Relaxed crystal structures

Ca3Co2O5 (P-3m1), relaxed in r2SCAN+U:
{"group": "P-3m1", "cell": {"a": 3.23, "c": 13.173}, "sites": [["Ca", "1a", 0, 0, 0], ["Ca", "2d", "1/3", "2/3", 0.3891], ["Co", "2d", "1/3", "2/3", 0.8072], ["O", "1b", 0, 0, 0.5], ["O", "2c", 0, 0, 0.2805], ["O", "2d", "1/3", "2/3", 0.1053]]}

Ca3Co2O5 (R-3m), relaxed in r2SCAN+U:
{"group": "R-3m", "cell": {"a": 3.265, "c": 38.705}, "sites": [["Ca", "3a", 0, 0, 0], ["Ca", "6c", 0, 0, 0.2032], ["Co", "6c", 0, 0, 0.3984], ["O", "6c", 0, 0, 0.0946], ["O", "6c", 0, 0, 0.2978], ["O", "3b", 0, 0, 0.5]]}

Ca3Co2O5 (Amm2), relaxed in r2SCAN+U:
{"group": "Amm2", "cell": {"a": 3.352, "b": 16.109, "c": 4.845}, "sites": [["Ca", "2a", 0, 0, 0], ["O", "2a", 0, 0, 0.5002], ["Ca", "4e", 0.5, 0.1077, 0.5072], ["O", "4e", 0.5, 0.1066, -0.0044], ["Co", "4d", 0, 0.1875, 0.0394], ["O", "4d", 0, 0.1981, 0.4457]]}

Ca3Co2O5 (Pmn21), relaxed in r2SCAN+U:
{"group": "Pmn2_1", "cell": {"a": 3.367, "b": 63.695, "c": 4.863}, "sites": [["Ca", "2a", 0, 0.0133, 0], ["O", "2a", 0, 0.0133, 0.5], ["Ca", "2a", 0, -0.0399, 0], ["O", "2a", 0, -0.0399, 0.5], ["Ca", "2a", 0, 0.0664, 0], ["O", "2a", 0, 0.0664, 0.5], ["Ca", "2a", 0, -0.093, 0], ["O", "2a", 0, -0.093, 0.5], ["Ca", "2a", 0, 0.1196, 0], ["O", "2a", 0, 0.1196, 0.5], ["Ca", "2a", 0, -0.1461, 0.0001], ["O", "2a", 0, -0.1462, 0.5001], ["Ca", "2a", 0, 0.1727, 0.0001], ["O", "2a", 0, 0.1727, 0.5001], ["Ca", "2a", 0, -0.1993, 0.0001], ["O", "2a", 0, -0.1994, 0.5001], ["Ca", "2a", 0, 0.2259, 0.0002], ["O", "2a", 0, 0.2257, 0.5002], ["Ca", "2a", 0, -0.2525, 0.0002], ["O", "2a", 0, -0.2527, 0.5002], ["Ca", "2a", 0, 0.2789, 0.0006], ["O", "2a", 0, 0.2784, 0.5004], ["Ca", "2a", 0, -0.3061, 0.0086], ["O", "2a", 0, -0.3066, 0.4941], ["Co", "2a", 0, 0.3267, 0.0437], ["O", "2a", 0, 0.3283, 0.446], ["Co", "2a", 0, 0.3579, 0.5344], ["O", "2a", 0, 0.3565, 0.9464], ["Co", "2a", 0, -0.3717, 0.5384], ["O", "2a", 0, -0.3727, 0.9454], ["Co", "2a", 0, -0.4028, 0.0387], ["O", "2a", 0, -0.4022, 0.4471], ["Co", "2a", 0, 0.4171, 0.0381], ["O", "2a", 0, 0.4175, 0.446], ["Co", "2a", 0, 0.4477, 0.5386], ["O", "2a", 0, 0.4475, 0.9467], ["Co", "2a", 0, -0.4622, 0.538], ["O", "2a", 0, -0.4624, 0.9461], ["Co", "2a", 0, -0.4927, 0.0381], ["O", "2a", 0, -0.4926, 0.4461]]}

Ca3Co2O5 (C2), relaxed in r2SCAN+U:
{"group": "C2", "cell": {"a": 20.495, "b": 3.219, "c": 3.837, "beta": 99.78}, "sites": [["Ca", "2a", 0, 0, 0], ["Ca", "4c", 0.1897, 0.0059, 0.1981], ["Co", "4c", 0.0982, 0.5031, 0.5996], ["O", "2b", 0, 0.4866, 0.5], ["O", "4c", 0.0968, 0.5131, 0.0988], ["O", "4c", 0.1966, 0.5022, 0.6997]]}

Ca3Co2O5 (C2/m), relaxed in r2SCAN+U:
{"group": "C2/m", "cell": {"a": 10.638, "b": 3.24, "c": 7.921, "beta": 118.47}, "sites": [["Ca", "2a", 0, 0, 0], ["Ca", "4i", 0.4019, 0, 0.5993], ["Co", "4i", 0.796, 0, 0.1901], ["O", "4i", 0.2066, 0, 0.2903], ["O", "4i", 0.6128, 0, 0.9015], ["O", "2c", 0, 0, 0.5]]}

Ca3Co2O5 (Pmn21), relaxed in r2SCAN+U:
{"group": "Pmn2_1", "cell": {"a": 3.316, "b": 66.082, "c": 4.755}, "sites": [["Ca", "2a", 0, 0.0129, 0], ["O", "2a", 0, 0.0129, 0.5], ["Ca", "2a", 0, -0.0388, 0], ["O", "2a", 0, -0.0388, 0.5], ["Ca", "2a", 0, 0.0647, 0], ["O", "2a", 0, 0.0647, 0.5], ["Ca", "2a", 0, -0.0906, 0], ["O", "2a", 0, -0.0906, 0.5], ["Ca", "2a", 0, 0.1165, 0], ["O", "2a", 0, 0.1165, 0.5], ["Ca", "2a", 0, -0.1424, -0.0001], ["O", "2a", 0, -0.1424, 0.4999], ["Ca", "2a", 0, 0.1683, -0.0001], ["O", "2a", 0, 0.1683, 0.4999], ["Ca", "2a", 0, -0.1942, -0.0001], ["O", "2a", 0, -0.1941, 0.4999], ["Ca", "2a", 0, 0.2201, -0.0002], ["O", "2a", 0, 0.2201, 0.4998], ["Ca", "2a", 0, -0.2459, -0.0004], ["O", "2a", 0, -0.2458, 0.4999], ["Ca", "2a", 0, 0.272, -0.0016], ["O", "2a", 0, 0.2722, 0.501], ["Ca", "2a", 0, -0.2973, -0.0087], ["O", "2a", 0, -0.2961, 0.5176], ["Co", "2a", 0, -0.3245, 0.4205], ["O", "2a", 0, 0.3228, 0.6587], ["Co", "2a", 0, 0.347, 0.4215], ["O", "2a", 0, -0.3472, 0.6811], ["Co", "2a", 0, -0.3707, 0.4192], ["O", "2a", 0, 0.3706, 0.6811], ["Co", "2a", 0, 0.3941, 0.4204], ["O", "2a", 0, -0.3941, 0.6807], ["Co", "2a", 0, -0.4177, 0.4204], ["O", "2a", 0, 0.4177, 0.6806], ["Co", "2a", 0, 0.4412, 0.4204], ["O", "2a", 0, -0.4412, 0.6806], ["Co", "2a", 0, -0.4647, 0.4203], ["O", "2a", 0, 0.4647, 0.6806], ["Co", "2a", 0, 0.4882, 0.4203], ["O", "2a", 0, -0.4882, 0.6806]]}

Ca3Co2O5 (P-3m1), relaxed in r2SCAN+U:
{"group": "P-3m1", "cell": {"a": 3.266, "c": 38.894}, "sites": [["Ca", "1a", 0, 0, 0], ["O", "2d", "1/3", "2/3", 0.0363], ["Ca", "2d", "1/3", "2/3", -0.0727], ["O", "2c", 0, 0, 0.109], ["Ca", "2d", "1/3", "2/3", 0.1454], ["O", "2d", "1/3", "2/3", -0.1817], ["Ca", "2c", 0, 0, 0.218], ["O", "2d", "1/3", "2/3", 0.2544], ["Ca", "2d", "1/3", "2/3", -0.2907], ["O", "2c", 0, 0, 0.3261], ["Co", "2d", "1/3", "2/3", 0.3554], ["O", "2d", "1/3", "2/3", -0.3843], ["Co", "2c", 0, 0, 0.4133], ["O", "2d", "1/3", "2/3", 0.4422], ["Co", "2d", "1/3", "2/3", -0.4711], ["O", "1b", 0, 0, 0.5]]}

Ca3Co2O5 (P2/m), relaxed in r2SCAN+U:
{"group": "P2/m", "cell": {"a": 8.534, "b": 3.365, "c": 4.729, "beta": 107.43}, "sites": [["Ca", "1a", 0, 0, 0], ["O", "1c", 0, 0, 0.5], ["Ca", "2n", 0.2151, 0.5, 0.6224], ["O", "2n", 0.2133, 0.5, 0.1131], ["Co", "2m", 0.3737, 0, 0.2307], ["O", "2m", 0.3939, 0, 0.6814]]}

Ca3Co2O5 (Pmn21), relaxed in r2SCAN+U:
{"group": "Pmn2_1", "cell": {"a": 3.364, "b": 31.917, "c": 4.86}, "sites": [["Ca", "2a", 0, 0.0265, 0], ["Ca", "2a", 0, 0.1326, 0], ["Ca", "2a", 0, 0.2384, 0.0003], ["Ca", "2a", 0, 0.7071, 0.0081], ["Ca", "2a", 0, 0.8142, 0], ["Ca", "2a", 0, 0.9204, 0], ["Co", "2a", 0, 0.3337, 0.0432], ["Co", "2a", 0, 0.3962, 0.5326], ["Co", "2a", 0, 0.5137, 0.0356], ["Co", "2a", 0, 0.5764, 0.5363], ["O", "2a", 0, 0.0264, 0.5], ["O", "2a", 0, 0.1323, 0.5], ["O", "2a", 0, 0.2376, 0.5002], ["O", "2a", 0, 0.3372, 0.4451], ["O", "2a", 0, 0.3931, 0.944], ["O", "2a", 0, 0.5159, 0.4441], ["O", "2a", 0, 0.5739, 0.9433], ["O", "2a", 0, 0.7064, 0.4938], ["O", "2a", 0, 0.8137, 0.5], ["O", "2a", 0, 0.9203, 0.5]]}
